Relaxed structures from a DFT study of these cases:
- Sc vacancy in ScAl (Pm-3m)
- interstitial Al in ScAl (Pm-3m)
- interstitial Sc in ScAl (Pm-3m)
- Al on Sc's site in ScAl (Pm-3m)
- Al vacancy in ScAl (Pm-3m)
- Sc on Al's site in ScAl (Pm-3m)

They can include metastable forms and reference structures, such as a clean host or a free molecule. Learned potentials proposed many of the starting structures, and made any amorphous part.

A periodic cell (109 Al and 108 Sc atoms), relaxed in r2SCAN:
217
Lattice="10.1136 10.1136 10.1136 -10.1136 10.1136 -10.1136 -10.1136 10.1136 10.1136" pbc="T T T"
Sc -8.464 11.763 -8.368
Al -6.708 10.113 -6.708
Al -6.755 13.472 -6.732
Sc -5.057 5.057 -5.057
Sc -8.481 11.747 -5.097
Sc -5.053 8.416 -5.044
Sc -11.811 15.174 -5.044
Al -6.753 6.754 -3.36
Al -3.361 6.753 -3.36
Al -6.751 10.116 -3.394
Al -3.371 10.113 -3.371
Al -13.473 13.475 -3.36
Al -10.111 13.477 -3.394
Al -6.775 13.453 -3.406
Al -3.36 13.474 -3.361
Sc -5.061 5.069 -1.697
Sc -8.419 8.438 -1.677
Sc -5.057 8.434 -1.679
Sc -1.695 8.436 -1.675
Sc -11.789 11.808 -1.677
Sc -8.434 11.793 -1.689
Sc -5.078 11.786 -1.699
Sc -8.441 15.15 -1.699
Sc -5.077 15.15 -1.723
Sc -15.158 15.166 -1.697
Sc -11.793 15.17 -1.679
Sc -1.683 15.174 -1.672
Sc -11.791 18.533 -1.675
Sc -5.053 18.544 -1.672
Al -3.374 16.853 -0.057
Al -3.405 3.405 0
Al -6.743 6.743 0
Al -3.363 6.72 0.002
Al -10.114 10.113 0
Al -6.74 10.116 0.018
Al -3.374 10.132 0.002
Al 0 10.113 0
Al -13.484 13.484 0
Al -10.112 13.487 0.018
Al -6.744 13.483 -0.007
Al -3.387 13.461 -0.043
Al -0.017 13.468 0.017
Al -16.822 16.822 0
Al -6.766 16.84 -0.043
Al -13.507 16.864 0.002
Al -10.095 16.853 0.002
Al -6.759 20.21 0.017
Al -0.159 16.888 0.159
Al -3.339 20.068 0.159
Al -0.657 19.57 0.657
Sc -1.65 1.745 1.65
Sc -1.633 5.017 1.633
Sc -5.04 15.187 1.628
Sc -18.482 18.578 1.65
Sc -15.211 18.594 1.633
Sc -5.036 8.415 1.673
Sc -1.679 8.425 1.679
Sc 1.675 8.436 1.695
Sc -8.413 11.815 1.689
Sc -5.057 11.809 1.696
Sc -1.701 11.803 1.701
Sc -1.739 15.076 1.739
Sc -11.813 15.191 1.673
Sc -8.418 15.17 1.696
Sc 1.672 15.174 1.683
Sc -11.802 18.548 1.679
Sc -8.425 18.526 1.701
Sc -5.151 18.488 1.739
Sc -11.791 21.902 1.695
Sc -5.053 21.899 1.683
Sc -2.071 18.156 2.071
Al -3.339 6.707 3.339
Al -6.727 10.071 3.347
Al -10.156 13.5 3.347
Al -13.52 16.888 3.339
Al -0.159 20.068 3.339
Al -3.359 3.381 3.359
Al 0 3.405 3.405
Al -0.002 6.72 3.363
Al -6.754 6.752 3.36
Al 3.36 6.753 3.361
Al -10.097 10.131 3.355
Al -3.37 10.106 3.37
Al -0.002 10.132 3.374
Al 3.371 10.113 3.371
Al -13.475 13.473 3.36
Al -6.684 13.543 3.366
Al -3.43 13.48 3.43
Al 0.043 13.461 3.387
Al 3.361 13.474 3.36
Al -6.748 16.798 3.43
Al -16.846 16.868 3.359
Al -10.121 16.857 3.37
Al 0.057 16.853 3.374
Al -13.507 20.225 3.363
Al -10.095 20.225 3.374
Al -6.766 20.27 3.387
Al -3.374 20.284 3.374
Al -3.554 16.673 3.554
Sc -5.037 8.391 5.037
Sc -1.673 8.415 5.036
Sc -8.375 11.852 4.962
Sc -11.836 15.191 5.037
Sc -1.628 15.187 5.04
Sc -11.813 18.555 5.036
Sc -5.04 18.599 5.04
Sc -5.057 5.057 5.057
Sc 1.697 5.069 5.061
Sc 5.057 5.057 5.057
Sc -8.431 8.441 5.061
Sc 1.679 8.434 5.057
Sc 5.044 8.416 5.053
Sc -5.074 11.741 5.074
Sc -11.786 11.797 5.061
Sc -1.696 11.809 5.057
Sc 1.699 11.786 5.078
Sc 1.723 15.15 5.077
Sc -8.486 15.153 5.074
Sc -5.057 15.17 5.057
Sc -8.418 18.531 5.057
Sc 1.672 18.544 5.053
Sc -15.158 21.924 5.061
Sc -11.793 21.906 5.057
Sc -8.441 21.926 5.078
Sc -5.077 21.95 5.077
Sc -1.683 21.899 5.053
Sc -11.811 25.271 5.053
Sc -1.739 18.488 5.151
Al -6.559 13.668 6.559
Al 0 6.743 6.743
Al -6.74 10.057 6.74
Al -3.347 10.071 6.727
Al -0.018 10.116 6.74
Al 6.708 10.113 6.708
Al -10.17 13.487 6.74
Al -3.366 13.543 6.684
Al 0.007 13.483 6.744
Al -3.43 16.798 6.748
Al -10.156 16.88 6.727
Al -6.684 16.861 6.684
Al -10.112 20.209 6.74
Al -6.744 20.235 6.744
Al -3.36 6.752 6.754
Al 3.36 6.754 6.753
Al 3.394 10.116 6.751
Al -9.955 10.272 6.775
Al 3.406 13.453 6.775
Al 6.732 13.472 6.755
Al 0.043 16.84 6.766
Al -0.017 20.21 6.759
Al -3.387 20.27 6.766
Al -10.111 23.621 6.751
Al -6.775 23.633 6.775
Al -6.755 26.959 6.755
Sc -8.043 12.184 8.043
Sc -5.061 8.441 8.431
Sc 1.677 8.438 8.419
Sc -1.689 11.815 8.413
Sc 1.689 11.793 8.434
Sc -4.962 11.852 8.375
Sc 1.699 15.15 8.441
Sc -11.786 15.167 8.431
Sc -1.696 15.17 8.418
Sc -8.375 15.265 8.375
Sc -8.413 18.538 8.413
Sc -5.057 18.531 8.418
Sc -1.701 18.526 8.425
Sc -11.789 21.904 8.419
Sc -8.434 21.916 8.434
Sc -5.078 21.926 8.441
Sc 5.097 11.747 8.481
Sc 8.368 11.763 8.464
Sc -5.074 15.153 8.486
Sc -8.481 25.324 8.481
Sc -8.464 28.596 8.464
Al -9.457 10.77 9.457
Al -6.775 10.272 9.955
Al -9.955 13.452 9.955
Al -3.355 10.131 10.097
Al 0 10.113 10.114
Al -0.018 13.487 10.112
Al 3.394 13.477 10.111
Al -10.097 16.873 10.097
Al -3.37 16.857 10.121
Al -0.002 16.853 10.095
Al -6.74 20.209 10.112
Al -3.374 20.225 10.095
Al -6.751 23.621 10.111
Al -6.74 13.487 10.17
Al -3.347 13.5 10.156
Al -6.727 16.88 10.156
Sc -5.061 11.797 11.786
Sc 1.677 11.808 11.789
Sc -8.431 15.167 11.786
Sc -5.037 15.191 11.836
Sc -1.673 15.191 11.813
Sc 1.679 15.17 11.793
Sc 5.044 15.174 11.811
Sc -1.679 18.548 11.802
Sc 1.675 18.533 11.791
Sc -5.036 18.555 11.813
Sc -8.419 21.904 11.789
Sc -5.057 21.906 11.793
Sc -1.695 21.902 11.791
Sc -5.053 25.271 11.811
Al -3.36 13.473 13.475
Al 0 13.484 13.484
Al 3.36 13.475 13.473
Al -3.339 16.888 13.52
Al -0.002 16.864 13.507
Al -3.363 20.225 13.507
Sc 1.697 15.166 15.158
Sc -1.633 18.594 15.211
Sc -5.061 21.924 15.158
Al 0 16.822 16.822
Al -3.359 16.868 16.846
Sc -1.65 18.578 18.482

A periodic cell (108 Al and 107 Sc atoms), relaxed in r2SCAN:
215
Lattice="10.1136 10.1136 10.1136 -10.1136 10.1136 -10.1136 -10.1136 10.1136 10.1136" pbc="T T T"
Al -9.885 10.342 -6.971
Al -6.971 10.342 -6.971
Sc -8.428 8.516 -5.145
Sc -5.119 8.49 -5.119
Sc -11.711 11.799 -5.145
Sc -5.145 11.799 -5.145
Sc -5.034 5.039 -5.034
Sc -8.428 11.799 -4.918
Al -3.371 6.742 -3.371
Al -6.753 6.789 -3.418
Al -3.418 10.124 -3.418
Al -13.438 13.475 -3.418
Al -3.418 13.475 -3.418
Al -3.325 3.361 -3.325
Al -6.723 10.094 -3.325
Al -10.133 13.504 -3.325
Al -6.723 13.504 -3.325
Sc -5.075 5.08 -1.709
Sc -5.034 8.405 -1.667
Sc -1.709 8.446 -1.709
Sc -5.049 11.799 -1.683
Sc -1.708 11.799 -1.708
Sc -15.147 15.152 -1.709
Sc -11.822 15.193 -1.667
Sc -8.428 15.178 -1.683
Sc -5.034 15.193 -1.667
Sc -1.709 15.152 -1.709
Sc -1.598 1.686 -1.598
Sc -1.624 4.995 -1.624
Sc -8.428 11.799 -1.643
Al -3.325 6.696 0.01
Al -0.02 6.789 -0.02
Al -6.724 10.095 0.002
Al -3.371 10.127 0.013
Al -0.019 10.115 -0.019
Al -10.132 13.504 0.002
Al -6.724 13.504 0.002
Al -3.371 13.471 0.013
Al -0.019 13.483 -0.019
Al -0.02 16.809 -0.02
Al -13.531 16.902 0.01
Al -10.1 16.856 0.013
Al -6.756 16.856 0.013
Al -3.325 16.902 0.01
Al 0.228 0.228 0.228
Al 0.228 3.143 0.228
Sc -1.598 4.969 1.686
Sc -5.059 5.065 1.686
Sc 1.686 5.196 1.686
Sc -8.428 8.442 1.686
Sc -5.035 8.406 1.686
Sc -1.694 8.431 1.686
Sc 1.686 8.47 1.686
Sc -11.785 11.799 1.686
Sc -8.428 11.799 1.686
Sc -5.071 11.799 1.686
Sc -1.671 11.799 1.686
Sc 1.686 11.799 1.686
Sc 1.686 15.128 1.686
Sc -15.162 15.168 1.686
Sc -11.821 15.192 1.686
Sc -8.428 15.156 1.686
Sc -5.035 15.192 1.686
Sc -1.694 15.168 1.686
Sc 1.686 18.402 1.686
Sc -11.797 18.534 1.686
Sc -5.059 18.534 1.686
Sc -15.258 18.629 1.686
Sc -8.428 18.556 1.686
Sc -1.598 18.629 1.686
Al 0.228 3.143 3.143
Al 3.143 3.143 3.143
Al -3.325 6.696 3.361
Al -0.02 6.789 3.391
Al 3.391 6.789 3.391
Al -6.724 10.095 3.37
Al -3.371 10.127 3.358
Al -0.019 10.115 3.39
Al 3.39 10.115 3.39
Al -10.132 13.504 3.37
Al -6.724 13.504 3.37
Al -3.371 13.471 3.358
Al -0.019 13.483 3.39
Al 3.39 13.483 3.39
Al -0.02 16.809 3.391
Al 3.391 16.809 3.391
Al -13.531 16.902 3.361
Al -10.1 16.856 3.358
Al -6.756 16.856 3.358
Al -3.325 16.902 3.361
Al -13.438 20.207 3.391
Al -10.112 20.208 3.39
Al -6.744 20.208 3.39
Al -3.418 20.207 3.391
Sc -1.624 4.995 4.995
Sc 1.686 4.969 4.969
Sc 4.995 4.995 4.995
Sc -5.034 8.405 5.039
Sc -8.428 11.799 5.015
Sc 1.686 11.799 5.043
Sc -11.822 15.193 5.039
Sc -5.034 15.193 5.039
Sc -1.624 18.603 4.995
Sc -8.428 21.913 5.043
Sc -5.075 5.08 5.08
Sc -1.709 8.446 5.08
Sc 1.686 8.431 5.065
Sc 5.08 8.446 5.08
Sc -5.049 11.799 5.054
Sc -1.708 11.799 5.079
Sc 5.079 11.799 5.079
Sc -8.428 15.178 5.054
Sc -1.709 15.152 5.08
Sc 1.686 15.168 5.065
Sc -11.781 18.518 5.08
Sc -8.428 18.52 5.079
Sc -5.075 18.518 5.08
Sc -11.797 21.913 5.065
Sc -5.059 21.913 5.065
Al -3.371 6.742 6.742
Al 0.01 6.696 6.696
Al 3.361 6.696 6.696
Al 6.742 6.742 6.742
Al -6.723 10.094 6.696
Al 0.013 10.127 6.742
Al 3.358 10.127 6.742
Al -10.133 13.504 6.696
Al -6.723 13.504 6.696
Al 0.013 13.471 6.742
Al 3.358 13.471 6.742
Al -3.371 16.856 6.742
Al 0.01 16.902 6.696
Al -10.1 20.241 6.742
Al -6.756 20.241 6.742
Al -3.325 20.237 6.696
Al -10.1 23.585 6.742
Al -6.756 23.585 6.742
Al -6.753 6.789 6.789
Al -3.418 10.124 6.789
Al 6.789 10.124 6.789
Al -3.418 13.475 6.789
Al -10.103 16.81 6.789
Al -6.753 16.81 6.789
Al -0.02 20.207 6.789
Sc -8.428 11.799 8.289
Sc -1.667 8.405 8.405
Sc 1.686 8.406 8.406
Sc 5.039 8.405 8.405
Sc -1.683 11.799 8.42
Sc 1.686 11.799 8.442
Sc 5.054 11.799 8.42
Sc -1.667 15.193 8.405
Sc 1.686 15.192 8.406
Sc -8.428 18.544 8.42
Sc -1.709 18.518 8.446
Sc 1.686 18.534 8.431
Sc -5.034 18.56 8.405
Sc -8.428 21.913 8.442
Sc -5.035 21.913 8.406
Sc -1.694 21.913 8.431
Sc -8.428 25.281 8.42
Sc -8.428 8.516 8.516
Sc -5.119 8.49 8.49
Sc 8.49 8.49 8.49
Sc -5.145 11.799 8.516
Sc -8.428 15.082 8.516
Sc -5.119 15.109 8.49
Al -3.325 10.094 10.094
Al 0.002 10.095 10.095
Al 3.37 10.095 10.095
Al 6.696 10.094 10.094
Al -3.325 13.504 10.094
Al 0.002 13.504 10.095
Al 3.37 13.504 10.095
Al 6.696 13.504 10.094
Al -3.418 16.81 10.124
Al -6.723 16.903 10.094
Al 0.013 16.856 10.127
Al 3.358 16.856 10.127
Al -6.724 20.229 10.095
Al -3.371 20.241 10.127
Al -0.019 20.208 10.115
Al -6.724 23.597 10.095
Al -3.371 23.585 10.127
Al -6.723 26.923 10.094
Al -6.971 10.342 10.342
Al -6.971 13.256 10.342
Sc -4.918 11.799 11.799
Sc -1.643 11.799 11.799
Sc 1.686 11.799 11.799
Sc 5.015 11.799 11.799
Sc 8.289 11.799 11.799
Sc -5.145 15.082 11.799
Sc -1.683 15.178 11.799
Sc 1.686 15.156 11.799
Sc -5.049 18.544 11.799
Sc -1.708 18.52 11.799
Sc -5.071 21.913 11.799
Al -3.325 13.504 13.504
Al 0.002 13.504 13.504
Al 3.37 13.504 13.504
Al 6.696 13.504 13.504
Al -3.418 16.81 13.475
Al 0.013 16.856 13.471
Al 3.358 16.856 13.471
Al -3.371 20.241 13.471
Al -0.019 20.208 13.483
Al -3.371 23.585 13.471
Sc -1.667 15.193 15.193
Sc 1.686 15.192 15.192
Sc -1.709 18.518 15.152
Sc 1.686 18.534 15.168
Sc -1.694 21.913 15.168
Al -0.02 20.207 16.809
Al 0.01 16.902 16.902

A periodic cell (107 Al and 108 Sc atoms), relaxed in r2SCAN:
215
Lattice="10.1136 10.1136 10.1136 -10.1136 10.1136 -10.1136 -10.1136 10.1136 10.1136" pbc="T T T"
Sc -8.497 8.497 -8.497
Al -6.772 6.772 -6.772
Al -6.765 10.114 -6.765
Al -10.114 10.114 -6.734
Sc -5.057 5.057 -5.057
Sc -8.425 8.425 -5.052
Sc -5.063 8.428 -5.063
Sc -11.802 11.802 -5.052
Sc -8.425 11.802 -5.052
Sc -5.063 11.799 -5.063
Al -6.74 6.74 -3.366
Al -3.373 6.748 -3.373
Al -10.114 10.114 -3.365
Al -6.742 10.114 -3.368
Al -3.377 10.114 -3.377
Al -13.487 13.487 -3.366
Al -10.114 13.485 -3.368
Al -6.74 13.487 -3.366
Al -3.373 13.479 -3.373
Al -3.341 3.341 -3.341
Sc -5.05 5.05 -1.685
Sc -1.689 5.062 -1.689
Sc -8.427 8.427 -1.681
Sc -5.057 8.428 -1.685
Sc -1.687 8.433 -1.687
Sc -11.8 11.8 -1.681
Sc -8.427 11.8 -1.681
Sc -5.057 11.799 -1.685
Sc -1.687 11.794 -1.687
Sc -15.177 15.177 -1.685
Sc -11.799 15.17 -1.685
Sc -8.428 15.17 -1.685
Sc -5.05 15.177 -1.685
Sc -1.689 15.166 -1.689
Sc -1.617 1.617 -1.617
Al -3.349 3.349 0
Al 0 3.38 0
Al -6.737 6.737 0
Al -3.372 6.746 0
Al 0 6.749 0
Al -10.114 10.114 0
Al -6.739 10.114 0
Al -3.375 10.114 0
Al 0 10.114 0
Al -13.49 13.49 0
Al -10.114 13.488 0
Al -6.737 13.49 0
Al -3.372 13.481 0
Al 0 13.478 0
Al 0 16.847 0
Al -16.878 16.878 0
Al -13.481 16.856 0
Al -10.114 16.853 0
Al -6.746 16.856 0
Al -3.349 16.878 0
Sc -1.617 1.617 1.617
Sc 1.617 1.617 1.617
Sc -1.617 18.61 1.617
Sc -5.05 5.05 1.685
Sc -1.689 5.062 1.689
Sc 1.689 5.062 1.689
Sc -8.427 8.427 1.681
Sc -5.057 8.428 1.685
Sc -1.687 8.433 1.687
Sc 1.687 8.433 1.687
Sc -11.8 11.8 1.681
Sc -8.427 11.8 1.681
Sc -5.057 11.799 1.685
Sc -1.687 11.794 1.687
Sc 1.687 11.794 1.687
Sc -15.177 15.177 1.685
Sc -11.799 15.17 1.685
Sc -8.428 15.17 1.685
Sc -5.05 15.177 1.685
Sc -1.689 15.166 1.689
Sc 1.689 15.166 1.689
Sc -15.166 18.539 1.689
Sc -11.794 18.54 1.687
Sc -8.433 18.54 1.687
Sc -5.062 18.539 1.689
Al -3.341 3.341 3.341
Al 0 3.349 3.349
Al 3.341 3.341 3.341
Al -3.341 16.886 3.341
Al 0 16.878 3.349
Al -3.349 20.227 3.349
Al -6.74 6.74 3.366
Al -3.373 6.748 3.373
Al 0 6.746 3.372
Al 3.373 6.748 3.373
Al -10.114 10.114 3.365
Al -6.742 10.114 3.368
Al -3.377 10.114 3.377
Al 0 10.114 3.375
Al 3.377 10.114 3.377
Al -13.487 13.487 3.366
Al -10.114 13.485 3.368
Al -6.74 13.487 3.366
Al -3.373 13.479 3.373
Al 0 13.481 3.372
Al 3.373 13.479 3.373
Al -13.479 16.854 3.373
Al -10.114 16.85 3.377
Al -6.748 16.854 3.373
Al -13.481 20.227 3.372
Al -10.114 20.227 3.375
Al -6.746 20.227 3.372
Sc -5.057 5.057 5.057
Sc -1.685 5.05 5.05
Sc 1.685 5.05 5.05
Sc 5.057 5.057 5.057
Sc -8.425 8.425 5.052
Sc -5.063 8.428 5.063
Sc -1.685 8.428 5.057
Sc 1.685 8.428 5.057
Sc 5.063 8.428 5.063
Sc -11.802 11.802 5.052
Sc -8.425 11.802 5.052
Sc -5.063 11.799 5.063
Sc -1.685 11.799 5.057
Sc 1.685 11.799 5.057
Sc 5.063 11.799 5.063
Sc -11.799 15.164 5.063
Sc -8.428 15.164 5.063
Sc -5.057 15.17 5.057
Sc -1.685 15.177 5.05
Sc 1.685 15.177 5.05
Sc -11.799 18.542 5.057
Sc -8.428 18.542 5.057
Sc -5.05 18.542 5.05
Sc -1.689 18.539 5.062
Sc -11.799 21.912 5.057
Sc -8.428 21.912 5.057
Sc -5.05 21.913 5.05
Al -3.366 6.74 6.74
Al 0 6.737 6.737
Al 3.366 6.74 6.74
Al -10.114 10.114 6.734
Al -3.368 10.114 6.742
Al 0 10.114 6.739
Al 3.368 10.114 6.742
Al -3.366 13.487 6.74
Al 0 13.49 6.737
Al 3.366 13.487 6.74
Al -10.114 16.859 6.742
Al -6.74 16.861 6.74
Al -3.373 16.854 6.748
Al 0 16.856 6.746
Al -10.114 20.227 6.739
Al -6.737 20.227 6.737
Al -3.372 20.227 6.746
Al -10.114 23.595 6.742
Al -6.74 23.593 6.74
Al -6.772 6.772 6.772
Al 6.772 6.772 6.772
Al -6.765 10.114 6.765
Al 6.765 10.114 6.765
Al -10.114 13.462 6.765
Al -6.772 13.455 6.772
Sc -5.052 8.425 8.425
Sc -1.681 8.427 8.427
Sc 1.681 8.427 8.427
Sc 5.052 8.425 8.425
Sc -5.052 11.802 8.425
Sc -1.681 11.8 8.427
Sc 1.681 11.8 8.427
Sc 5.052 11.802 8.425
Sc -8.425 15.175 8.425
Sc -5.063 15.164 8.428
Sc -1.685 15.17 8.428
Sc 1.685 15.17 8.428
Sc -8.427 18.546 8.427
Sc -5.057 18.542 8.428
Sc -1.687 18.54 8.433
Sc -8.427 21.908 8.427
Sc -5.057 21.912 8.428
Sc -8.425 25.279 8.425
Sc -8.497 8.497 8.497
Sc 8.497 8.497 8.497
Sc -8.497 11.73 8.497
Al -6.734 10.114 10.114
Al -3.365 10.114 10.114
Al 0 10.114 10.114
Al 3.365 10.114 10.114
Al 6.734 10.114 10.114
Al -6.765 13.462 10.114
Al -3.368 13.485 10.114
Al 0 13.488 10.114
Al 3.368 13.485 10.114
Al -6.742 16.859 10.114
Al -3.377 16.85 10.114
Al 0 16.853 10.114
Al -6.739 20.227 10.114
Al -3.375 20.227 10.114
Al -6.742 23.595 10.114
Sc -5.052 11.802 11.802
Sc -1.681 11.8 11.8
Sc 1.681 11.8 11.8
Sc 5.052 11.802 11.802
Sc -5.063 15.164 11.799
Sc -1.685 15.17 11.799
Sc 1.685 15.17 11.799
Sc -5.057 18.542 11.799
Sc -1.687 18.54 11.794
Sc -5.057 21.912 11.799
Al -3.366 13.487 13.487
Al 0 13.49 13.49
Al 3.366 13.487 13.487
Al -3.373 16.854 13.479
Al 0 16.856 13.481
Al -3.372 20.227 13.481
Sc -1.685 15.177 15.177
Sc 1.685 15.177 15.177
Sc -1.689 18.539 15.166
Al 0 16.878 16.878

A periodic cell (107 Al and 109 Sc atoms, net moment 1.7 μB), relaxed in r2SCAN:
216
Lattice="10.1136 10.1136 10.1136 -10.1136 10.1136 -10.1136 -10.1136 10.1136 10.1136" pbc="T T T"
Sc -8.387 8.387 -8.387
Al -10.114 10.114 -6.85
Al -6.724 6.724 -6.724
Al -6.718 10.114 -6.718
Sc -5.057 5.057 -5.057
Sc -8.438 8.438 -5.065
Sc -11.79 11.79 -5.065
Sc -8.438 11.79 -5.065
Sc -5.045 8.423 -5.045
Sc -5.045 11.805 -5.045
Al -3.39 3.39 -3.39
Al -6.749 6.749 -3.377
Al -3.364 6.736 -3.364
Al -10.114 10.114 -3.363
Al -6.742 10.114 -3.379
Al -3.365 10.114 -3.365
Al -13.478 13.478 -3.377
Al -10.114 13.485 -3.379
Al -6.749 13.478 -3.377
Al -3.364 13.491 -3.364
Sc -1.727 1.727 -1.727
Sc -1.676 5.049 -1.676
Sc -5.069 5.069 -1.691
Sc -8.428 8.428 -1.687
Sc -5.057 8.43 -1.684
Sc -1.686 8.426 -1.686
Sc -11.799 11.799 -1.687
Sc -8.428 11.799 -1.687
Sc -5.057 11.798 -1.684
Sc -1.686 11.801 -1.686
Sc -15.158 15.158 -1.691
Sc -11.798 15.17 -1.684
Sc -8.43 15.17 -1.684
Sc -5.069 15.158 -1.691
Sc -1.676 15.178 -1.676
Sc 0 0 0
Al 0 3.264 0
Al -3.395 3.395 0
Al -6.748 6.748 0
Al -3.372 6.735 0
Al 0 6.751 0
Al -10.114 10.114 0
Al -6.746 10.114 0
Al -3.368 10.114 0
Al 0 10.114 0
Al -13.479 13.479 0
Al -10.114 13.481 0
Al -6.748 13.479 0
Al -3.372 13.492 0
Al 0 13.476 0
Al -16.832 16.832 0
Al -3.395 16.832 0
Al -13.492 16.856 0
Al -10.114 16.859 0
Al -6.735 16.856 0
Al 0 16.963 0
Sc -1.727 1.727 1.727
Sc 1.727 1.727 1.727
Sc -1.676 5.049 1.676
Sc 1.676 5.049 1.676
Sc -5.069 5.069 1.691
Sc -8.428 8.428 1.687
Sc -5.057 8.43 1.684
Sc -1.686 8.426 1.686
Sc 1.686 8.426 1.686
Sc -11.799 11.799 1.687
Sc -8.428 11.799 1.687
Sc -5.057 11.798 1.684
Sc -1.686 11.801 1.686
Sc 1.686 11.801 1.686
Sc -15.158 15.158 1.691
Sc -11.798 15.17 1.684
Sc -8.43 15.17 1.684
Sc -5.069 15.158 1.691
Sc -1.676 15.178 1.676
Sc 1.676 15.178 1.676
Sc -11.801 18.541 1.686
Sc -8.426 18.541 1.686
Sc -1.727 18.5 1.727
Sc -15.178 18.551 1.676
Sc -5.049 18.551 1.676
Al -3.39 3.39 3.39
Al 0 3.395 3.395
Al 3.39 3.39 3.39
Al -6.749 6.749 3.377
Al -3.364 6.736 3.364
Al 0 6.735 3.372
Al 3.364 6.736 3.364
Al -10.114 10.114 3.363
Al -6.742 10.114 3.379
Al -3.365 10.114 3.365
Al 0 10.114 3.368
Al 3.365 10.114 3.365
Al -13.478 13.478 3.377
Al -10.114 13.485 3.379
Al -6.749 13.478 3.377
Al -3.364 13.491 3.364
Al 0 13.492 3.372
Al 3.364 13.491 3.364
Al -3.39 16.837 3.39
Al 0 16.832 3.395
Al -13.491 16.863 3.364
Al -10.114 16.862 3.365
Al -6.736 16.863 3.364
Al -13.492 20.227 3.372
Al -10.114 20.227 3.368
Al -6.735 20.227 3.372
Al -3.395 20.227 3.395
Sc -5.045 8.423 5.045
Sc 5.045 8.423 5.045
Sc -5.045 11.805 5.045
Sc 5.045 11.805 5.045
Sc -11.805 15.183 5.045
Sc -8.423 15.183 5.045
Sc -1.676 18.551 5.049
Sc -5.057 5.057 5.057
Sc -1.691 5.069 5.069
Sc 1.691 5.069 5.069
Sc 5.057 5.057 5.057
Sc -8.438 8.438 5.065
Sc -1.684 8.43 5.057
Sc 1.684 8.43 5.057
Sc -11.79 11.79 5.065
Sc -8.438 11.79 5.065
Sc -1.684 11.798 5.057
Sc 1.684 11.798 5.057
Sc -5.057 15.17 5.057
Sc -1.691 15.158 5.069
Sc 1.691 15.158 5.069
Sc -11.798 18.543 5.057
Sc -8.43 18.543 5.057
Sc -5.069 18.536 5.069
Sc -11.798 21.911 5.057
Sc -8.43 21.911 5.057
Sc -5.069 21.918 5.069
Al -6.724 6.724 6.724
Al -3.377 6.749 6.749
Al 0 6.748 6.748
Al 3.377 6.749 6.749
Al 6.724 6.724 6.724
Al -6.718 10.114 6.718
Al -3.379 10.114 6.742
Al 0 10.114 6.746
Al 3.379 10.114 6.742
Al 6.718 10.114 6.718
Al -10.114 13.509 6.718
Al -6.724 13.503 6.724
Al -3.377 13.478 6.749
Al 0 13.479 6.748
Al 3.377 13.478 6.749
Al -10.114 16.849 6.742
Al -6.749 16.85 6.749
Al -3.364 16.863 6.736
Al 0 16.856 6.735
Al -10.114 20.227 6.746
Al -6.748 20.227 6.748
Al -3.372 20.227 6.735
Al -10.114 23.606 6.742
Al -6.749 23.604 6.749
Al -10.114 10.114 6.85
Sc -8.387 8.387 8.387
Sc -5.065 8.438 8.438
Sc -1.687 8.428 8.428
Sc 1.687 8.428 8.428
Sc 5.065 8.438 8.438
Sc 8.387 8.387 8.387
Sc -8.387 11.841 8.387
Sc -5.065 11.79 8.438
Sc -1.687 11.799 8.428
Sc 1.687 11.799 8.428
Sc 5.065 11.79 8.438
Sc -8.438 15.162 8.438
Sc -5.045 15.183 8.423
Sc -1.684 15.17 8.43
Sc 1.684 15.17 8.43
Sc -8.428 18.54 8.428
Sc -5.057 18.543 8.43
Sc -1.686 18.541 8.426
Sc -8.428 21.914 8.428
Sc -5.057 21.911 8.43
Sc -8.438 25.292 8.438
Al -6.85 10.114 10.114
Al -3.363 10.114 10.114
Al 0 10.114 10.114
Al 3.363 10.114 10.114
Al 6.85 10.114 10.114
Al -6.718 13.509 10.114
Al -3.379 13.485 10.114
Al 0 13.481 10.114
Al 3.379 13.485 10.114
Al -6.742 16.849 10.114
Al -3.365 16.862 10.114
Al 0 16.859 10.114
Al -6.746 20.227 10.114
Al -3.368 20.227 10.114
Al -6.742 23.606 10.114
Sc -5.065 11.79 11.79
Sc -1.687 11.799 11.799
Sc 1.687 11.799 11.799
Sc 5.065 11.79 11.79
Sc -5.045 15.183 11.805
Sc -1.684 15.17 11.798
Sc 1.684 15.17 11.798
Sc -5.057 18.543 11.798
Sc -1.686 18.541 11.801
Sc -5.057 21.911 11.798
Al -3.377 13.478 13.478
Al 0 13.479 13.479
Al 3.377 13.478 13.478
Al -3.364 16.863 13.491
Al 0 16.856 13.492
Al -3.372 20.227 13.492
Sc -1.691 15.158 15.158
Sc 1.691 15.158 15.158
Sc -1.676 18.551 15.178
Al 0 16.832 16.832
